Relaxed structures from a DFT study of these cases:
- an O vacancy with added N near the interface of amorphous Al2O3 on amorphous In3GaZn2O8
- an O vacancy near the interface of amorphous Al2O3 on amorphous In3GaZn2O8

They can include metastable forms and reference structures, such as a clean host or a free molecule. Learned potentials proposed many of the starting structures, and made any amorphous part.

A periodic cell (Al52Ga10In30NO157Zn20, charge +2, net moment 1 μB), relaxed in HSE06:
270
Lattice="11 0 0 0 11 0 0 0 26.1985" pbc="T T T"
O 0.312 10.067 0.21
O 7.528 9.48 0.256
In 8.24 3.53 0.388
In 2.569 3.777 0.631
O 5.528 7.182 0.583
Zn 6.884 0.231 0.793
Zn 3.587 0.358 0.768
O 9.246 5.185 0.985
Ga 5.732 5.306 1.013
O 5.988 3.214 1.14
In 3.472 7.494 1.081
O 1.321 7.727 1.137
In 9.374 9.111 1.077
O 3.868 5.23 1.405
In 0.098 6.037 1.389
Zn 0.032 2.491 1.594
O 9.168 2.284 1.737
O 3.256 9.697 1.75
O 3.298 2.062 1.927
Zn 1.319 9.708 1.945
O 1.036 4.039 2.255
O 5.823 0.182 2.434
O 9.443 7.52 2.414
O 0.825 0.847 2.528
O 8.845 10.512 2.607
O 6.526 5.663 2.724
Zn 8.47 5.749 2.668
In 5.348 2.175 2.776
O 3.915 7.292 3.134
Ga 2.305 1.546 3.441
Zn 4.107 5.205 3.386
Ga 10.328 0.146 3.467
Zn 8.869 2.732 3.568
O 0.55 6.562 3.623
O 0.244 9.492 3.643
In 4.238 9.454 3.588
O 7.149 1.981 3.982
O 9.437 4.528 3.987
Ga 10.192 7.792 4.125
O 6.144 8.948 4.083
In 7.229 10.719 4.119
O 4.681 3.517 4.245
O 3.372 0.3 4.317
In 0.634 4.499 4.298
Zn 2.305 7.138 4.266
In 6.435 6.943 4.488
O 10.02 1.472 4.664
O 1.741 2.614 4.837
O 2.652 5.302 4.777
O 8.528 7.199 5.015
O 2.961 8.67 5.277
Zn 1.229 9.528 5.367
In 6.288 2.895 5.627
O 6.857 4.996 5.61
O 8.651 10.223 5.717
O 6.141 0.438 5.906
O 10.819 8.194 5.922
In 8.936 5.114 5.98
Zn 4.15 0.461 6.069
In 3.188 3.853 6.058
O 5.265 7.029 6.213
O 0.045 4.934 6.276
In 9.102 1.075 6.526
Zn 1.097 1.658 6.465
O 4.525 2.322 6.694
O 8.088 2.98 6.759
O 1.257 10.721 6.845
In 8.82 8.475 6.898
Zn 0.348 6.655 7.061
Zn 5.911 5.534 7.227
In 3.876 8.139 7.178
O 10.593 1.862 7.62
O 2.034 3.011 7.615
O 9.287 6.508 7.618
O 4.197 10.171 7.706
O 4.193 4.74 7.899
In 6.337 10.771 7.855
O 1.781 7.845 7.955
O 7.189 8.927 8.193
Ga 0.862 9.561 8.182
O 8.091 0.788 8.432
In 3.864 2.68 8.656
O 10.117 9.194 8.732
In 7.903 2.931 8.854
O 6.809 4.837 8.9
In 0.362 3.072 9.038
O 4.736 7.575 9.109
Zn 8.624 5.7 9.218
O 5.312 1.041 9.326
O 9.525 4.007 9.673
In 4.75 5.524 9.792
O 1.705 9.825 9.844
In 3.695 10.683 9.752
O 2.638 1.476 9.868
Zn 2.077 7.744 9.947
In 6.492 8.243 10.091
In 8.804 0.11 10.316
Ga 10.001 8.206 10.334
O 1.641 3.974 10.369
O 8.405 7.227 10.435
O 10.431 1.44 10.484
O 4.478 3.473 10.57
O 0.348 7.042 10.655
Zn 1.087 0.552 10.772
O 7.731 2.043 10.817
Zn 5.809 2.049 11.014
O 3.003 6.409 10.957
O 7.139 10.04 10.996
Ga 2.803 2.972 11.43
O 5.929 6.432 11.459
O 9.989 9.638 11.545
N 3.79 9.661 11.742
In 9.326 2.927 11.816
In 1.171 5.467 11.784
O 4.896 8.979 11.971
Zn 7.862 6.288 12.118
O 2.008 1.515 12.287
O 10.907 3.946 12.496
In 4.234 6.315 12.624
Zn 6.189 10.515 12.606
O 5.381 1.263 12.716
O 8.077 4.504 12.668
O 3.103 4.405 12.78
O 8.474 7.791 13.302
Ga 9.943 9.033 13.286
O 10.044 1.427 13.402
In 2.566 9.407 13.58
Ga 0.873 1.451 13.693
O 0.636 8.391 13.735
O 0.855 5.699 13.97
O 3.498 7.526 14.008
Ga 5.892 2.118 14.216
O 5.67 3.958 14.23
Al 0 4.2 14.217
Al 7.593 4.196 14.32
O 7.689 2.41 14.529
O 1.435 10.922 14.518
Zn 3.721 4.162 14.555
O 6.393 10.28 14.563
O 1.051 2.91 14.797
In 7.235 8.413 14.768
Al 0.744 7.103 14.944
O 9.415 9.893 14.861
O 9.488 4.434 15.11
In 9.15 1.076 15.258
O 7.34 5.695 15.372
O 3.096 9.332 15.669
O 10.163 7.236 15.803
O 5.244 1.506 15.884
O 4.051 5.743 15.926
Al 3.645 7.597 15.878
O 5.663 7.623 15.938
Al 9.016 5.896 16.033
O 1.917 6.857 16.198
Al 1.875 10.485 16.236
Al 6.142 10.981 16.198
O 3.072 3.495 16.319
Al 9.798 8.944 16.349
Al 5.778 5.79 16.398
Al 1.239 2.613 16.597
O 7.791 0.373 16.747
O 10.414 2.043 16.7
Al 2.38 5.189 16.736
O 8.111 8.455 16.716
O 2.088 1.102 16.859
O 0.335 9.681 16.911
Al 4.588 2.787 16.995
O 0.681 4.322 17.029
O 5.772 4.114 17.202
O 5.515 9.795 17.341
Al 9.775 3.538 17.421
Al 6.532 8.22 17.54
O 8.901 5.121 17.594
O 8.05 2.84 17.837
O 3.871 7.733 17.854
O 6.612 6.361 17.971
Al 7.268 4.409 18.149
O 2.619 10.222 18.184
Al 7.89 1.175 18.337
Al 4.119 9.387 18.349
O 4.216 1.974 18.468
O 2.559 5.299 18.473
Al 2.539 1.082 18.719
O 1.434 2.564 18.729
Al 0.862 9.602 18.662
Al 2.73 6.959 18.973
Al 1.112 4.368 19.108
O 6.457 0.568 19.169
O 10.218 3.476 19.191
O 1.338 7.985 19.155
O 10.167 9.088 19.242
O 9.336 0.845 19.317
O 6.787 8.509 19.27
O 0.036 5.748 19.441
O 0.822 0.209 19.516
Al 10.889 1.827 19.511
Al 7.201 6.779 19.719
O 7.49 4.736 19.885
Al 10.663 7.434 19.904
Al 5.066 1.518 19.997
Al 9.431 5.042 19.951
O 8.918 6.809 20.01
O 4.52 9.362 20.134
Al 9.466 10.331 20.248
Al 6.359 9.979 20.317
O 3.334 0.864 20.409
O 3.437 6.779 20.566
O 1.835 4.303 20.892
O 5.92 6.383 20.891
O 5.894 2.831 20.97
O 7.963 10.205 21.06
O 0.452 1.901 21.235
Al 6.105 4.63 21.347
Al 4.824 7.762 21.323
Al 0.951 0.192 21.448
O 5.554 0.364 21.397
O 2.047 9.814 21.527
Al 3.767 10.457 21.496
O 9.817 4.649 21.63
O 0.129 7.436 21.615
Al 2.926 5.496 21.652
O 10.404 10.414 21.71
O 6.157 8.803 21.962
Al 1.347 3.098 22.086
O 4.339 4.568 22.219
Al 6.494 1.682 22.312
Al 1.67 8.161 22.387
Al 0.084 5.769 22.524
O 3.603 8.311 22.572
O 8.148 2.302 22.689
Al 7.539 9.593 22.661
O 7.158 4.856 22.837
O 1.864 6.314 22.793
O 2.727 2.416 23.013
Al 8.794 4.102 22.972
O 0.609 4.055 23.318
O 3.944 10.923 23.293
O 0.985 0.415 23.412
Al 10.434 10.022 23.417
Al 4.114 3.386 23.517
O 8.96 8.921 23.47
O 7.005 0.099 23.558
O 5.555 2.373 23.689
O 9.795 5.902 23.766
Al 2.609 0.857 23.876
O 0.71 8.81 23.853
O 4.984 6.477 24.034
Al 6.519 5.783 24.223
Al 4.11 7.934 24.204
Al 8.526 1.526 24.262
Al 5.382 10.827 24.333
Al 9.22 7.396 24.412
O 9.81 0.338 24.557
O 9.316 3.369 24.597
O 7.521 7.136 24.828
O 5.352 9.124 24.804
Al 0.047 3.853 24.951
O 3.989 3.391 25.299
O 2.782 8.063 25.339
Al 0.493 0.609 25.368
O 2.308 0.615 25.551
O 7.435 1.802 25.649
Al 5.664 2.588 25.588
O 6.564 4.635 25.572
Al 0.978 8.417 25.615
O 5.161 0.769 25.828
O 0.42 2.334 25.849
O 10.224 7.78 25.804
Al 6.511 8.229 25.803
O 1.007 4.944 25.951

A periodic cell (Al52Ga10In30NO157Zn20, charge +1, net moment 2 μB), relaxed in HSE06:
270
Lattice="11 0 0 0 11 0 0 0 26.1985" pbc="T T T"
O 0.325 10.058 0.207
O 7.536 9.466 0.25
In 8.242 3.517 0.399
O 5.53 7.177 0.605
In 2.583 3.749 0.658
Zn 6.921 0.228 0.791
Zn 3.6 0.338 0.77
O 9.249 5.161 1.014
Ga 5.742 5.297 1.04
O 6 3.197 1.143
In 3.466 7.462 1.087
O 1.317 7.712 1.137
In 9.384 9.093 1.074
O 3.873 5.218 1.416
In 0.102 6.013 1.407
Zn 0.063 2.408 1.609
O 9.192 2.247 1.701
O 3.278 9.668 1.739
O 3.314 2.032 1.92
Zn 1.341 9.708 1.944
O 1.062 3.958 2.273
O 5.868 0.126 2.433
O 9.472 7.487 2.396
O 0.879 0.785 2.565
O 8.873 10.492 2.582
O 6.541 5.665 2.745
Zn 8.481 5.722 2.711
In 5.366 2.128 2.775
O 3.934 7.263 3.141
Zn 4.137 5.173 3.413
Ga 10.345 0.083 3.496
Ga 2.359 1.526 3.468
Zn 8.89 2.708 3.527
O 0.583 6.491 3.6
O 0.266 9.435 3.637
In 4.282 9.438 3.561
O 7.176 1.963 3.942
O 9.458 4.49 4.01
Ga 10.225 7.731 4.097
In 7.279 10.696 4.136
O 4.741 3.507 4.194
O 6.151 8.932 4.202
O 3.535 0.332 4.281
In 0.665 4.424 4.303
Zn 2.327 7.094 4.267
O 10.057 1.478 4.605
In 6.448 6.901 4.555
O 2.677 5.263 4.829
O 1.791 2.562 4.885
O 8.559 7.134 4.986
O 2.951 8.684 5.214
Zn 1.2 9.485 5.385
In 6.339 2.882 5.61
O 8.836 10.17 5.591
O 6.885 4.989 5.669
O 10.856 8.093 5.888
Zn 4.362 0.504 6.015
O 6.38 0.497 5.981
In 8.982 4.983 6.037
In 3.152 3.851 6.175
O 5.189 6.92 6.239
O 0.12 4.842 6.28
In 9.175 1.052 6.464
Zn 1.196 1.576 6.527
O 4.547 2.376 6.61
O 8.139 2.948 6.755
In 8.894 8.393 6.798
O 1.229 10.641 6.885
Zn 0.396 6.564 7.044
In 3.9 8.22 7.075
Zn 5.88 5.46 7.285
O 10.631 1.981 7.511
O 4.365 10.251 7.549
O 9.371 6.417 7.629
O 2.146 2.836 7.743
O 1.804 7.751 7.863
O 7.211 8.723 7.958
In 6.495 10.74 7.963
O 4.201 4.7 8.069
Ga 0.963 9.459 8.231
O 8.388 0.559 8.383
In 4.022 2.538 8.687
In 7.796 2.754 8.842
O 10.217 9.168 8.818
O 5.97 1.699 8.924
O 6.834 4.835 8.925
In 0.39 2.998 9.095
Zn 8.667 5.579 9.221
O 4.41 7.992 9.184
O 9.449 3.822 9.702
In 4.02 10.101 9.709
Zn 2.293 7.501 9.796
In 6.553 8.119 9.839
O 1.891 9.628 9.844
O 3.314 1.033 9.937
In 4.868 5.196 10.009
O 6.105 10.148 10.14
In 9.312 0.076 10.15
Ga 10.15 8.063 10.344
O 10.914 1.307 10.36
O 1.8 3.782 10.396
O 8.506 7.185 10.394
O 0.533 6.93 10.638
Zn 1.583 0.458 10.653
O 4.611 3.258 10.716
Zn 5.96 1.626 10.915
O 7.976 1.648 10.88
O 3.216 6.31 11.028
O 6.026 6.496 11.188
O 9.832 9.523 11.519
Ga 2.977 2.871 11.585
In 1.371 5.342 11.839
In 9.228 2.936 11.86
N 3.615 9.794 12.02
Zn 7.915 6.347 12.114
O 2.129 1.384 12.315
O 10.835 3.987 12.424
In 4.477 7.187 12.419
O 7.949 4.512 12.601
O 5.327 1.246 12.712
O 2.924 4.217 12.842
O 5.913 8.612 12.809
Zn 5.495 10.415 12.929
O 10.025 1.421 13.321
Ga 9.858 9.008 13.304
O 8.549 7.68 13.426
Ga 0.847 1.469 13.603
In 2.377 9.441 13.735
O 0.55 8.396 13.756
O 0.823 5.699 13.978
O 3.331 7.524 14.016
Al 10.927 4.228 14.149
Ga 5.892 2.074 14.246
O 5.66 3.908 14.244
Al 7.523 4.221 14.289
O 7.693 2.422 14.48
Zn 3.789 4.395 14.464
In 7.058 8.507 14.627
O 1.314 10.994 14.608
O 0.941 2.916 14.736
O 6.383 10.488 14.708
O 9.389 9.951 14.835
O 9.407 4.515 15.005
Al 0.684 7.089 14.956
In 9.134 1.091 15.224
O 7.249 5.716 15.352
O 3.01 9.372 15.748
O 10.132 7.267 15.838
O 4.013 5.781 15.934
Al 3.586 7.626 15.901
O 5.235 1.578 15.951
Al 8.934 5.956 15.966
O 5.575 7.682 15.954
O 1.865 6.872 16.214
Al 6.151 0.082 16.339
O 3.006 3.538 16.283
Al 9.722 8.981 16.317
Al 1.791 10.547 16.315
Al 5.738 5.854 16.408
Al 1.19 2.655 16.503
O 8.029 8.499 16.624
O 10.365 2.091 16.675
Al 2.334 5.198 16.727
O 7.83 0.419 16.815
O 2.029 1.171 16.907
Al 4.523 2.871 16.99
O 0.631 4.324 17.041
O 0.248 9.73 16.953
O 5.72 4.184 17.228
Al 9.755 3.579 17.433
O 5.462 9.849 17.394
O 8.865 5.158 17.533
Al 6.5 8.279 17.509
O 8.021 2.895 17.855
O 3.804 7.767 17.872
O 6.595 6.418 17.966
Al 7.242 4.465 18.13
O 2.555 10.276 18.214
Al 7.897 1.243 18.375
Al 4.051 9.421 18.358
O 4.177 2.05 18.48
O 2.514 5.321 18.471
Al 2.508 1.157 18.744
Al 0.798 9.64 18.696
O 1.402 2.601 18.838
Al 2.671 6.98 18.977
Al 1.079 4.393 19.122
O 6.435 0.624 19.162
O 10.177 3.515 19.208
O 1.294 8.022 19.176
O 6.776 8.557 19.255
O 10.123 9.119 19.294
O 9.312 0.911 19.384
O 0.005 5.778 19.454
O 0.765 0.233 19.577
Al 10.866 1.877 19.575
Al 7.177 6.828 19.705
O 7.47 4.777 19.877
Al 10.629 7.463 19.926
Al 5.048 1.57 19.989
Al 9.402 5.07 19.975
O 8.89 6.837 20.036
O 4.489 9.392 20.14
Al 6.338 10.018 20.3
Al 9.452 10.382 20.281
O 3.321 0.905 20.416
O 3.399 6.806 20.565
O 1.803 4.348 20.924
O 5.894 6.418 20.881
O 5.887 2.865 20.977
O 7.936 10.239 21.064
O 0.416 1.927 21.302
Al 6.099 4.666 21.339
Al 4.793 7.797 21.304
O 5.539 0.399 21.388
Al 0.922 0.214 21.494
Al 3.756 10.504 21.492
O 9.81 4.66 21.643
O 0.116 7.449 21.634
O 2.04 9.845 21.555
Al 2.912 5.529 21.669
O 10.375 10.434 21.755
O 6.129 8.827 21.955
Al 1.343 3.125 22.11
O 4.327 4.597 22.224
Al 6.485 1.706 22.313
Al 1.662 8.18 22.399
Al 0.078 5.779 22.537
O 3.589 8.305 22.584
O 8.141 2.319 22.699
Al 7.515 9.604 22.654
O 7.148 4.876 22.838
O 1.851 6.336 22.82
O 2.729 2.438 23.024
Al 8.792 4.13 22.994
O 0.608 4.077 23.347
O 3.948 10.938 23.295
O 0.992 0.435 23.441
Al 10.397 10.003 23.443
Al 4.115 3.413 23.526
O 8.927 8.913 23.47
O 6.992 0.105 23.556
O 5.555 2.397 23.693
O 9.765 5.899 23.766
Al 2.621 0.879 23.889
O 0.699 8.823 23.864
O 4.963 6.46 24.076
Al 6.504 5.778 24.24
Al 4.099 7.926 24.211
Al 8.531 1.534 24.262
Al 5.38 10.82 24.339
Al 9.196 7.392 24.416
O 9.801 0.329 24.568
O 9.321 3.367 24.608
O 7.505 7.128 24.84
O 5.345 9.116 24.808
Al 0.055 3.834 24.977
O 3.989 3.39 25.308
O 2.775 8.057 25.345
Al 0.506 0.593 25.356
O 2.323 0.609 25.56
O 7.438 1.795 25.645
Al 5.667 2.587 25.593
O 6.567 4.629 25.584
Al 0.976 8.41 25.621
O 5.169 0.766 25.83
O 10.218 7.777 25.79
Al 6.501 8.223 25.816
O 0.43 2.311 25.852
O 1.01 4.923 25.984

A periodic cell (Al52Ga10In30NO157Zn20, charge +1), relaxed in HSE06:
270
Lattice="11 0 0 0 11 0 0 0 26.1985" pbc="T T T"
O 0.323 10.062 0.202
O 7.534 9.465 0.251
In 8.232 3.512 0.405
O 5.513 7.178 0.59
In 2.583 3.73 0.671
Zn 6.918 0.229 0.786
Zn 3.597 0.332 0.768
O 9.271 5.148 0.988
Ga 5.737 5.3 1.028
O 6 3.186 1.139
In 3.453 7.463 1.085
O 1.307 7.714 1.125
In 9.385 9.09 1.074
O 3.875 5.203 1.423
In 0.121 5.999 1.405
Zn 0.052 2.375 1.627
O 9.174 2.242 1.71
O 3.276 9.665 1.743
O 3.32 2.008 1.947
Zn 1.337 9.718 1.946
O 1.063 3.933 2.267
O 5.873 0.135 2.427
O 9.498 7.472 2.381
O 0.876 0.765 2.593
O 8.89 10.48 2.592
O 6.57 5.655 2.709
Zn 8.512 5.702 2.691
In 5.377 2.128 2.783
O 3.928 7.254 3.132
Zn 4.132 5.156 3.418
Ga 2.37 1.481 3.496
Zn 8.887 2.692 3.542
Ga 10.341 0.051 3.553
O 0.608 6.473 3.59
In 4.277 9.41 3.572
O 0.293 9.417 3.654
O 7.177 1.933 3.977
O 9.483 4.476 3.995
Ga 10.26 7.718 4.081
O 6.173 8.914 4.141
In 7.276 10.683 4.137
O 4.747 3.494 4.219
O 3.525 0.279 4.331
In 0.683 4.404 4.302
Zn 2.346 7.069 4.295
In 6.481 6.889 4.503
O 10.075 1.489 4.62
O 2.679 5.228 4.822
O 1.804 2.539 4.904
O 8.59 7.125 4.963
O 2.976 8.647 5.253
Zn 1.235 9.467 5.412
O 8.893 10.183 5.542
In 6.325 2.838 5.642
O 6.927 4.954 5.605
O 10.884 8.078 5.882
O 6.372 0.411 6.02
In 9.005 4.986 6.017
Zn 4.351 0.379 6.096
In 3.182 3.803 6.165
O 5.209 6.901 6.153
O 0.137 4.837 6.281
In 9.178 1.048 6.474
Zn 1.197 1.579 6.549
O 4.533 2.271 6.615
O 8.137 2.935 6.758
In 8.922 8.396 6.754
O 1.273 10.649 6.899
Zn 0.416 6.566 7.054
In 3.946 8.156 7.111
Zn 5.934 5.467 7.204
O 10.63 1.977 7.538
O 9.41 6.424 7.619
O 4.368 10.146 7.7
O 2.161 2.804 7.802
O 4.23 4.652 7.906
O 1.817 7.773 7.907
O 7.272 8.692 7.92
In 6.499 10.691 8.025
Ga 1.029 9.51 8.279
O 8.389 0.569 8.392
In 4.055 2.499 8.695
In 7.809 2.777 8.838
O 10.266 9.225 8.835
O 6.848 4.893 8.867
O 6.005 1.715 8.98
In 0.406 3.011 9.108
O 4.6 7.606 9.102
Zn 8.69 5.577 9.186
O 9.467 3.834 9.723
In 4.75 5.417 9.793
In 6.58 8.002 9.793
Zn 2.12 7.558 9.859
O 1.967 9.636 9.914
O 3.484 0.982 10.037
In 4.107 9.994 9.995
In 9.34 0.12 10.146
O 6.189 10.015 10.102
Ga 10.058 8.113 10.327
O 10.984 1.303 10.379
O 8.461 7.157 10.389
O 1.758 3.84 10.46
O 4.58 3.445 10.605
Zn 1.709 0.592 10.668
O 0.388 6.942 10.654
O 7.992 1.694 10.9
O 3.046 6.332 10.949
Zn 5.967 1.871 10.957
O 5.952 6.367 11.304
O 9.768 9.555 11.508
Ga 3.055 3.076 11.616
In 1.252 5.401 11.838
In 9.246 2.964 11.88
Zn 7.805 6.327 12.096
O 2.223 1.585 12.342
N 4.115 9.507 12.256
O 10.854 3.976 12.495
In 4.287 6.601 12.58
O 5.188 8.549 12.632
O 8.023 4.544 12.677
O 5.309 1.692 12.762
O 3.156 4.516 12.837
Zn 5.045 10.895 13.116
O 10.063 1.47 13.345
O 8.309 7.847 13.306
Ga 9.792 9.041 13.286
Ga 0.9 1.49 13.597
In 2.448 9.303 13.603
O 0.495 8.394 13.7
O 0.814 5.698 13.996
O 3.145 7.329 14.092
Al 10.943 4.223 14.224
Ga 5.916 2.328 14.339
O 5.689 4.153 14.408
Al 7.627 4.323 14.371
In 6.836 8.561 14.518
O 1.403 10.947 14.464
O 7.72 2.527 14.553
Zn 3.711 4.36 14.609
O 6.204 10.513 14.635
O 0.992 2.919 14.771
O 9.372 10.015 14.799
Al 0.72 7.123 14.937
O 9.445 4.541 15.118
In 9.147 1.131 15.22
O 7.316 5.791 15.412
O 2.98 9.316 15.691
O 10.124 7.322 15.787
O 5.223 1.639 15.95
Al 3.514 7.585 15.929
O 5.521 7.659 15.892
O 3.965 5.771 16.047
Al 8.962 6.026 16.057
Al 1.781 10.519 16.199
Al 6.101 0.104 16.301
O 2.992 3.533 16.334
O 1.79 6.865 16.294
Al 9.678 9.021 16.259
Al 5.729 5.823 16.377
O 7.977 8.537 16.534
Al 1.19 2.635 16.564
O 10.364 2.094 16.688
O 7.781 0.448 16.756
Al 2.28 5.204 16.784
O 2.025 1.123 16.851
O 0.23 9.748 16.89
Al 4.512 2.886 17.045
O 0.607 4.332 17.032
O 5.716 4.181 17.264
O 5.435 9.848 17.342
Al 9.763 3.611 17.415
Al 6.487 8.281 17.462
O 8.882 5.197 17.607
O 8.031 2.916 17.831
O 6.582 6.435 17.94
O 3.792 7.761 17.877
Al 7.242 4.477 18.141
O 2.553 10.256 18.195
Al 7.876 1.254 18.336
Al 4.047 9.414 18.347
O 4.149 2.021 18.488
O 2.486 5.309 18.517
Al 0.786 9.639 18.636
Al 2.484 1.106 18.721
O 1.39 2.587 18.752
Al 2.648 6.984 18.982
O 6.42 0.633 19.134
O 10.188 3.52 19.201
Al 1.051 4.383 19.157
O 1.272 8.03 19.159
O 6.764 8.576 19.211
O 9.296 0.907 19.339
O 10.107 9.127 19.251
O 0.762 0.232 19.53
Al 10.852 1.867 19.531
O 10.994 5.788 19.462
Al 7.156 6.852 19.686
O 7.456 4.782 19.88
Al 10.615 7.479 19.915
Al 5.027 1.562 19.995
Al 9.383 5.088 19.956
O 8.869 6.857 20.024
O 4.483 9.391 20.127
Al 6.329 10.02 20.28
Al 9.439 10.384 20.25
O 3.289 0.893 20.417
O 3.374 6.813 20.57
O 1.788 4.326 20.924
O 5.875 6.422 20.857
O 5.872 2.863 20.971
O 7.927 10.245 21.042
O 0.422 1.925 21.254
Al 6.088 4.669 21.331
Al 4.779 7.795 21.299
O 5.528 0.396 21.37
Al 0.927 0.211 21.458
O 2.028 9.832 21.534
Al 3.742 10.49 21.486
O 9.793 4.67 21.626
O 0.099 7.46 21.625
Al 2.895 5.52 21.662
O 10.373 10.442 21.721
O 6.128 8.823 21.929
Al 1.322 3.111 22.114
O 4.314 4.597 22.215
Al 6.479 1.703 22.31
Al 1.65 8.18 22.388
Al 0.056 5.783 22.523
O 3.582 8.312 22.58
Al 7.506 9.61 22.634
O 8.134 2.326 22.691
O 7.135 4.883 22.831
O 1.83 6.33 22.806
O 2.718 2.446 23.026
Al 8.785 4.146 22.988
O 0.576 4.068 23.341
O 3.939 10.94 23.282
O 0.987 0.446 23.413
O 8.921 8.922 23.446
Al 10.394 10.014 23.414
O 6.972 0.105 23.532
Al 4.108 3.418 23.526
O 5.545 2.399 23.686
O 9.742 5.905 23.749
Al 2.614 0.881 23.879
O 0.694 8.835 23.85
O 4.952 6.459 24.058
Al 6.495 5.783 24.235
Al 4.092 7.926 24.207
Al 8.543 1.559 24.257
Al 5.371 10.819 24.328
Al 9.184 7.404 24.401
O 9.8 0.335 24.546
O 9.312 3.37 24.603
O 7.494 7.138 24.83
O 5.339 9.116 24.799
Al 0.048 3.828 24.984
Al 0.499 0.591 25.349
O 3.985 3.385 25.311
O 2.766 8.058 25.337
O 2.317 0.612 25.55
O 7.434 1.793 25.633
Al 5.661 2.577 25.588
O 6.562 4.635 25.581
Al 0.966 8.417 25.611
O 5.162 0.761 25.821
O 10.209 7.791 25.77
Al 6.493 8.229 25.813
O 0.41 2.302 25.858
O 1.023 4.912 25.977
